Relaxed crystal structures

ScMn6Ga6 (Amm2), relaxed in r2SCAN:
{"group": "Amm2", "cell": {"a": 8.436, "b": 9.118, "c": 5.206}, "sites": [["Sc", "2a", 0, 0, 0], ["Mn", "4c", 0.2432, 0, 0.4749], ["Mn", "8f", 0.2506, 0.2474, 0.7114], ["Ga", "4c", 0.3433, 0, 0.989], ["Ga", "4d", 0, 0.1713, 0.4574], ["Ga", "4e", 0.5, 0.1572, 0.4545]]}

ScMn6Ga2Sn4 (P6/mmm), relaxed in r2SCAN:
{"group": "P6/mmm", "cell": {"a": 5.54, "c": 8.844}, "sites": [["Sc", "1a", 0, 0, 0], ["Mn", "6i", 0.5, 0, 0.2301], ["Ga", "2c", "1/3", "2/3", 0], ["Sn", "2d", "1/3", "2/3", 0.5], ["Sn", "2e", 0, 0, 0.3299]]}

MgMn6Ga2Sn4 (Amm2), relaxed in r2SCAN:
{"group": "Amm2", "cell": {"a": 8.806, "b": 5.516, "c": 9.515}, "sites": [["Mg", "2a", 0, 0, 0], ["Mn", "4c", 0.2354, 0, 0.4872], ["Mn", "8f", 0.2332, 0.2487, 0.2389], ["Ga", "2a", 0, 0, 0.3253], ["Ga", "2a", 0, 0, 0.6562], ["Sn", "2b", 0.5, 0, 0.3147], ["Sn", "2b", 0.5, 0, 0.6542], ["Sn", "4c", 0.3278, 0, 0.9913]]}

LiMn6Ga2Sn4 (P6/mmm), relaxed in r2SCAN:
{"group": "P6/mmm", "cell": {"a": 5.52, "c": 8.781}, "sites": [["Li", "1a", 0, 0, 0], ["Mn", "6i", 0.5, 0, 0.2344], ["Ga", "2c", "1/3", "2/3", 0], ["Sn", "2d", "1/3", "2/3", 0.5], ["Sn", "2e", 0, 0, 0.3226]]}

MgMn6Ga2Ge4 (P6/mmm), relaxed in r2SCAN:
{"group": "P6/mmm", "cell": {"a": 5.242, "c": 8.248}, "sites": [["Mg", "1a", 0, 0, 0], ["Mn", "6i", 0.5, 0, 0.2538], ["Ga", "2c", "1/3", "2/3", 0], ["Ge", "2d", "1/3", "2/3", 0.5], ["Ge", "2e", 0, 0, 0.3382]]}

ScMn6Ga4Ge2 (P6/mmm), relaxed in r2SCAN:
{"group": "P6/mmm", "cell": {"a": 5.262, "c": 8.296}, "sites": [["Sc", "1a", 0, 0, 0], ["Mn", "6i", 0.5, 0, 0.2484], ["Ga", "2c", "1/3", "2/3", 0], ["Ge", "2d", "1/3", "2/3", 0.5], ["Ga", "2e", 0, 0, 0.3424]]}

LiMn6Ga4Sn2 (Amm2), relaxed in r2SCAN:
{"group": "Amm2", "cell": {"a": 8.574, "b": 9.336, "c": 5.334}, "sites": [["Li", "2a", 0, 0, 0], ["Mn", "4c", 0.2448, 0, 0.4881], ["Mn", "8f", 0.2456, 0.2466, 0.2517], ["Ga", "4d", 0, 0.1623, 0.5074], ["Ga", "4e", 0.5, 0.1599, 0.5123], ["Sn", "4c", 0.3296, 0, 0.9777]]}

HfMn6Ga6 (Amm2), relaxed in r2SCAN:
{"group": "Amm2", "cell": {"a": 8.427, "b": 9.027, "c": 5.164}, "sites": [["Hf", "2a", 0, 0, 0], ["Mn", "4c", 0.2422, 0, 0.4699], ["Mn", "8f", 0.2489, 0.248, 0.7085], ["Ga", "4c", 0.3421, 0, 0.9829], ["Ga", "4d", 0, 0.1718, 0.4643], ["Ga", "4e", 0.5, 0.1569, 0.4493]]}

CaMn6Ga4Sn2 (Amm2), relaxed in r2SCAN:
{"group": "Amm2", "cell": {"a": 8.764, "b": 9.392, "c": 5.427}, "sites": [["Ca", "2a", 0, 0, 0], ["Mn", "4c", 0.2457, 0, 0.4946], ["Mn", "8f", 0.2457, 0.2462, 0.2546], ["Ga", "4d", 0, 0.1615, 0.5056], ["Ga", "4e", 0.5, 0.1586, 0.5149], ["Sn", "4c", 0.3413, 0, 0.9804]]}
